Relaxed surfaces of AlLiSe2O8 (P-4)

Miller indices refer to the conventional cell with roughly a = 5.0 Å, c = 7.9 Å. A slab's termination, or an adsorbate's site, needn't be the most stable one. Unless it was free, the lattice is the bulk crystal's, which may come from another functional.

A (001) slab (4 Al, 4 Li, 32 O and 8 Se atoms), relaxed in r2SCAN:
48
Lattice="7.0316 0 0 0 7.0316 0 0 0 29.6298" pbc="T T F"
Li 3.516 0 7.586
O 5.028 0.91 7.916
O 2.003 6.122 7.916
O 1.439 3.508 8.53
O 5.592 3.523 8.53
Se 5.337 2.037 9.039
Se 1.694 4.994 9.039
O 6.608 1.45 9.969
O 0.423 5.582 9.969
O 4.009 2.056 10.095
O 3.023 4.975 10.095
Al 0 0 10.871
Al 3.516 3.516 10.969
O 1.441 0.451 11.78
O 2.059 3.053 11.842
O 4.973 3.979 11.842
O 5.59 6.58 11.78
Se 1.738 1.732 12.834
Se 5.294 5.3 12.834
O 0.384 2.021 13.649
O 6.648 5.01 13.649
O 3.08 1.43 13.662
O 3.951 5.601 13.662
Li 3.516 0 14.843
Li 0 3.516 14.787
O 5.01 0.384 15.981
O 5.601 3.08 15.968
O 1.43 3.951 15.968
O 2.021 6.648 15.981
Se 5.3 1.738 16.796
Se 1.732 5.294 16.796
O 6.58 1.441 17.85
O 3.979 2.059 17.787
O 3.053 4.973 17.787
O 0.451 5.59 17.85
Al 3.516 3.516 18.661
Al 0 0 18.759
O 2.056 3.023 19.535
O 4.975 4.009 19.535
O 1.45 0.423 19.661
O 5.582 6.608 19.661
Se 2.037 1.694 20.59
Se 4.994 5.337 20.59
O 3.523 1.439 21.099
O 3.508 5.592 21.099
O 0.91 2.003 21.714
O 6.122 5.028 21.714
Li 0 3.516 22.044

A (001) slab (2 Al, 2 Li, 16 O and 4 Se atoms), relaxed in r2SCAN with the first 9 atoms held:
24
Lattice="4.9721 0 0 0 4.9721 0 0 0 28.4722" pbc="T T F"
Se 0 2.486 11.678
O 3.811 1.74 12.5
O 1.161 3.232 12.5
Li 2.486 2.486 13.657
O 1.74 1.161 14.815
O 3.232 3.811 14.815
Se 2.486 0 15.637
O 3.623 0.701 16.661
O 1.349 4.271 16.661
O 1.73 1.175 7.063
O 3.243 3.797 7.063
Se 2.486 0 7.853
O 3.604 0.709 8.927
O 1.368 4.263 8.927
Al 0 0 9.736
O 0.704 1.33 10.7
O 4.268 3.642 10.7
Al 0 0 17.492
O 0.746 1.306 18.474
O 4.226 3.666 18.474
Se 0 2.486 19.434
O 3.882 1.704 20.376
O 1.09 3.268 20.376
Li 2.486 2.486 21.121

A (112) slab (4 Al, 4 Li, 32 O and 8 Se atoms), relaxed in r2SCAN with the first 18 atoms held:
48
Lattice="7.0316 0 0 0 10.4903 0 0 0 24.4976" pbc="T T F"
O 6.622 2.372 10.266
O 5.582 4.81 10.32
Li 0 0.532 10.576
Se 5.274 3.179 10.598
Al 0 5.777 10.576
Se 5.274 8.375 10.554
O 4.98 8.081 12.106
O 4.965 3.068 12.25
O 0.458 5.465 12.248
O 0.41 0.41 12.439
O 3.058 5.052 12.706
O 2.052 7.532 12.713
O 3.106 0.016 12.875
O 2.066 2.454 12.929
Se 1.758 0.822 13.207
Al 3.516 3.421 13.185
Se 1.758 6.019 13.163
Li 3.516 8.666 13.185
O 0.329 10.468 6.836
O 0.197 5.288 7.293
O 2.999 9.784 7.258
O 2.921 4.832 7.545
Se 1.637 0.239 7.699
O 1.904 7.274 7.825
O 2.024 1.779 7.944
Li 3.325 3.08 8.04
Se 1.591 5.631 7.979
Al 2.72 8.602 8.591
O 1.565 9.878 9.24
O 3.958 7.895 9.614
O 1.451 5.438 9.672
O 3.94 2.763 9.811
O 6.54 7.395 10.068
O 5.592 9.898 10.148
O 1.442 5.697 14.705
O 1.346 0.7 14.846
O 3.904 3.125 14.86
O 3.866 8.439 15.005
Al 6.713 0.987 15.281
O 6.468 2.682 15.31
O 6.541 8.098 15.334
O 5.504 5.135 15.59
Li 6.974 6.338 15.668
O 5.438 10.475 15.657
Se 5.139 3.602 15.911
Se 5.159 8.744 15.932
O 4.794 3.146 17.389
O 4.951 8.57 17.503
